Relaxed structures: Fm-3m MgO(100) on P4/nmm BaHfN2(001)

2 cells of MgO(100) on 1 of BaHfN2(001), with [010] along [100]; the film is strained by −1.5% and −1.5% in the plane and +1.1% along its normal. The learned potential PET-MAD placed the film on the substrate, for up to three pairs of terminations. DFT then relaxed up to 6 Å on each side of the interface, with the rest of the substrate held and the rest of the film rigid, and the same atoms of each slab alone.

The interface (6 Ba, 6 Hf, 18 Mg, 12 N and 18 O atoms), relaxed in r2SCAN+rVV10:
60
Lattice="4.1228 0 0 0 4.1228 0 0 0 56" pbc="T T F"
Ba 0.004 2.057 6.917
N 2.055 4.116 7.266
Hf 2.061 4.12 9.229
N 2.062 2.059 9.952
N 0 4.122 9.95
Hf 0.001 2.061 10.662
N 0 2.061 12.64
Ba 2.061 0 12.858
Ba 0 2.061 15.389
N 2.061 0 15.607
Hf 2.061 0 17.587
N 0 0 18.302
N 2.061 2.061 18.302
Hf 0 2.061 19.016
N 0 2.061 20.996
Ba 2.061 0 21.214
Ba 0 2.061 23.745
N 2.061 0 23.963
Hf 2.062 0.001 25.934
N 0.001 0.001 26.649
N 2.063 2.063 26.649
Hf 0.002 2.063 27.365
N 0.001 2.067 29.324
Ba 2.068 4.119 29.496
Mg 0.002 2.071 31.645
O 0.001 0.01 32.032
O 2.063 2.074 32.032
Mg 2.062 0.012 32.378
Mg 0.002 0.012 34.302
O 2.063 0.012 34.321
O 0.002 2.073 34.328
Mg 2.063 2.073 34.302
O 0.002 0.012 36.433
Mg 2.063 0.012 36.45
Mg 0.002 2.073 36.425
O 2.063 2.074 36.433
Mg 0.002 0.012 38.554
O 2.063 0.012 38.554
O 0.002 2.074 38.554
Mg 2.063 2.074 38.554
O 0.002 0.012 40.668
Mg 2.063 0.012 40.668
Mg 0.002 2.074 40.668
O 2.063 2.074 40.668
Mg 0.002 0.012 42.783
O 2.063 0.012 42.783
O 0.002 2.074 42.783
Mg 2.063 2.074 42.783
O 0.001 0.011 44.882
Mg 2.062 0.011 44.901
Mg 0.001 2.072 44.901
O 2.062 2.072 44.882
Mg 0.001 0.01 47.011
O 2.062 0.01 46.992
O 0 2.071 46.992
Mg 2.062 2.071 47.011
O 0.001 0.009 49.13
Mg 2.062 0.009 49.117
Mg 0.001 2.07 49.117
O 2.062 2.071 49.13

The strained slab of Fm-3m MgO(100) alone (18 Mg and 18 O atoms), relaxed in r2SCAN+rVV10:
36
Lattice="4.1228 0 0 0 4.1228 0 0 0 30.24" pbc="T T F"
O 0.005 0.016 6.622
O 2.066 2.077 6.622
Mg 2.066 0.016 6.661
Mg 0.005 2.077 6.661
Mg 0.005 0.016 8.762
O 2.066 0.016 8.768
O 0.005 2.077 8.768
Mg 2.066 2.077 8.762
O 0.005 0.016 10.886
Mg 2.066 0.016 10.886
Mg 0.005 2.078 10.886
O 2.066 2.078 10.886
Mg 0.005 0.016 13.005
O 2.066 0.016 13.005
O 0.005 2.078 13.005
Mg 2.066 2.078 13.005
O 0.005 0.016 15.12
Mg 2.066 0.016 15.12
Mg 0.005 2.078 15.12
O 2.066 2.078 15.12
Mg 0.005 0.016 17.235
O 2.066 0.016 17.235
O 0.005 2.078 17.235
Mg 2.066 2.078 17.235
O 0.004 0.015 19.334
O 2.065 2.076 19.334
Mg 2.066 0.015 19.353
Mg 0.004 2.076 19.353
O 2.065 0.014 21.444
O 0.003 2.075 21.444
Mg 0.004 0.014 21.463
Mg 2.065 2.075 21.463
O 0.004 0.013 23.582
Mg 2.065 0.013 23.569
Mg 0.004 2.074 23.569
O 2.065 2.075 23.582
